Relaxed crystal structures

CdGe(PO4)2 (C2/m), relaxed in r2SCAN:
{"group": "C2/m", "cell": {"a": 7.776, "b": 5.146, "c": 6.833, "beta": 90.39}, "sites": [["Cd", "2a", 0, 0, 0], ["Ge", "2c", 0, 0, 0.5], ["P", "4i", 0.3528, 0, 0.28], ["O", "4i", 0.231, 0, 0.4544], ["O", "4i", 0.2734, 0, 0.0797], ["O", "8j", 0.03, 0.2535, 0.7008]]}

CsTa(PO4)2 (R-3), relaxed in r2SCAN:
{"group": "R-3", "cell": {"a": 5.049, "c": 27.116}, "sites": [["Ta", "3a", 0, 0, 0], ["Cs", "3b", 0, 0, 0.5], ["P", "6c", 0, 0, 0.2693], ["O", "6c", 0, 0, 0.2148], ["O", "18f", 0.3534, 0.0917, 0.0418]]}

RbNb(PO4)2 (R-3), relaxed in r2SCAN:
{"group": "R-3", "cell": {"a": 5.003, "c": 25.808}, "sites": [["Nb", "3a", 0, 0, 0], ["Rb", "3b", 0, 0, 0.5], ["P", "6c", 0, 0, 0.2657], ["O", "6c", 0, 0, 0.2085], ["O", "18f", 0.3538, 0.0825, 0.0441]]}

CsNb(PO4)2 (C2/c), relaxed in r2SCAN:
{"group": "C2/c", "cell": {"a": 19.305, "b": 5.256, "c": 8.74, "beta": 113.48}, "sites": [["Cs", "4e", 0, 0.7491, 0.25], ["Nb", "4c", 0.25, 0.25, 0], ["P", "8f", 0.1538, 0.2476, 0.2604], ["O", "8f", 0.0734, 0.2576, 0.1453], ["O", "8f", 0.1737, -0.0054, 0.8719], ["O", "8f", 0.1783, 0.4773, 0.3828], ["O", "8f", 0.2092, 0.2473, 0.1703]]}

RbNb(PO4)2 (C2/c), relaxed in r2SCAN:
{"group": "C2/c", "cell": {"a": 18.625, "b": 5.225, "c": 8.662, "beta": 114.85}, "sites": [["Rb", "4e", 0, 0.7319, 0.25], ["Nb", "4c", 0.25, 0.25, 0], ["P", "8f", 0.1494, 0.2429, 0.2557], ["O", "8f", 0.0659, 0.2739, 0.1336], ["O", "8f", 0.1647, 0.0112, 0.8582], ["O", "8f", 0.179, 0.4609, 0.3911], ["O", "8f", 0.2088, 0.241, 0.1715]]}

RbTa(PO4)2 (C2/c), relaxed in r2SCAN:
{"group": "C2/c", "cell": {"a": 18.62, "b": 5.219, "c": 8.65, "beta": 114.69}, "sites": [["Rb", "4e", 0, 0.7332, 0.25], ["Ta", "4c", 0.25, 0.25, 0], ["P", "8f", 0.1495, 0.2435, 0.2562], ["O", "8f", 0.0662, 0.2711, 0.1338], ["O", "8f", 0.1655, 0.0094, 0.8606], ["O", "8f", 0.1781, 0.4635, 0.3903], ["O", "8f", 0.2094, 0.2416, 0.173]]}

KTa(PO4)2 (C2/c), relaxed in r2SCAN:
{"group": "C2/c", "cell": {"a": 18.145, "b": 5.206, "c": 8.572, "beta": 116.03}, "sites": [["K", "4e", 0, 0.7033, 0.25], ["Ta", "4c", 0.25, 0.25, 0], ["P", "8f", 0.1462, 0.2412, 0.2518], ["O", "8f", 0.0607, 0.2805, 0.1218], ["O", "8f", 0.1595, 0.0168, 0.8525], ["O", "8f", 0.177, 0.4563, 0.3932], ["O", "8f", 0.2098, 0.2376, 0.1752]]}

InTa(PO4)2 (C2/c), relaxed in r2SCAN:
{"group": "C2/c", "cell": {"a": 18.867, "b": 5.186, "c": 8.872, "beta": 110.51}, "sites": [["In", "4e", 0, 0.627, 0.25], ["Ta", "4c", 0.25, 0.25, 0], ["P", "8f", 0.1539, 0.24, 0.2719], ["O", "8f", 0.0724, 0.2914, 0.1834], ["O", "8f", 0.1692, 0.024, 0.8588], ["O", "8f", 0.1895, 0.4468, 0.4037], ["O", "8f", 0.2021, 0.2422, 0.1614]]}

InTa(PO4)2 (P21/c), relaxed in r2SCAN:
{"group": "P2_1/c", "cell": {"a": 8.625, "b": 5.179, "c": 17.921, "beta": 98}, "sites": [["In", "4e", 0.2204, 0.1195, 0.022], ["Ta", "4e", 0.2591, 0.1912, 0.2787], ["P", "4e", 0.0805, 0.6999, 0.3529], ["P", "4e", 0.356, 0.6844, 0.1672], ["O", "4e", 0.0332, 0.6516, 0.4289], ["O", "4e", 0.057, 0.1948, 0.2119], ["O", "4e", 0.1655, 0.5381, 0.8484], ["O", "4e", 0.1972, 0.01, 0.8336], ["O", "4e", 0.2539, 0.7251, 0.0944], ["O", "4e", 0.3246, 0.6124, 0.7273], ["O", "4e", 0.3349, 0.0835, 0.7027], ["O", "4e", 0.4662, 0.2049, 0.3391]]}
